Relaxed point defects in Al2Si2O7 (C2/c)

Each is one defect in a periodic cell, named by the atoms that it adds and removes. Nearby atoms may have rearranged, and its site needn't be the most stable one. Unless it was free, the lattice is the bulk crystal's, which may come from another functional.

One interstitial H atom (Al12HO42Si12, net moment 1 μB), relaxed in r2SCAN with the lattice free:
67
Lattice="0.0059 -7.6656 -0.0156 -0.0143 11.4805 -8.7346 10.3744 34.4512 -17.4488" pbc="T T T"
O 9.549 35.8 -23.998
Al 9.943 38.848 -22.032
H 8.175 34.742 -21.089
O 9.048 29.917 -20.929
O 9.902 35.075 -20.877
O 10.139 32.397 -20.678
Si 9.808 36.43 -20.026
O 7.811 33.02 -19.593
Si 9.32 32.538 -19.243
O 8.944 28.555 -18.658
O 5.807 27.41 -18.401
O 6.564 29.943 -18.38
O 9.329 31.192 -18.398
O 10.029 33.747 -18.379
Al 8.236 30.05 -17.664
Al 5.676 23.539 -17.263
Al 9.138 27.351 -17.289
O 7.361 23.671 -16.581
O 4.648 22.347 -16.52
O 8.113 26.18 -16.518
O 4.965 25.022 -16.289
O 8.415 28.821 -16.327
Si 4.598 20.995 -15.687
Si 8.075 24.838 -15.667
O 6.071 20.395 -15.355
Si 7.539 20.961 -14.958
Si 4.122 17.187 -14.892
O 3.777 21.185 -14.261
O 7.226 25.016 -14.26
O 7.419 22.331 -14.185
O 4.093 18.526 -14.036
O 4.84 23.666 -14.002
O 8.288 27.494 -14.017
Al 3.06 19.711 -13.291
Al 6.535 23.533 -13.266
Al 3.96 14.743 -12.915
Al 7.373 18.575 -12.916
O 2.155 10.773 -12.2
O 5.62 14.625 -12.164
O 2.914 15.917 -12.157
O 6.344 19.776 -12.185
O 6.591 17.165 -11.951
O 3.235 13.257 -11.943
Si 2.859 17.25 -11.295
Si 6.324 21.084 -11.288
O 4.316 17.792 -10.842
Si 2.389 13.433 -10.533
Si 5.818 17.282 -10.506
O 1.986 9.413 -9.918
O 5.474 13.255 -9.898
O 2.341 12.089 -9.685
O 3.11 14.617 -9.648
Al 1.308 10.907 -8.936
Al 4.778 14.748 -8.92
Al 2.196 8.215 -8.555
O 0.417 4.509 -7.837
O 1.151 7.039 -7.817
O 3.858 8.345 -7.83
O 1.5 9.709 -7.569
Si 1.145 5.7 -6.962
O 2.64 5.207 -6.563
Si 0.665 1.874 -6.17
O 0.295 5.874 -5.55
O 0.624 3.211 -5.309
O 1.404 8.348 -5.293
Al 0.523 -0.593 -4.203
O 0.918 2.491 -2.189
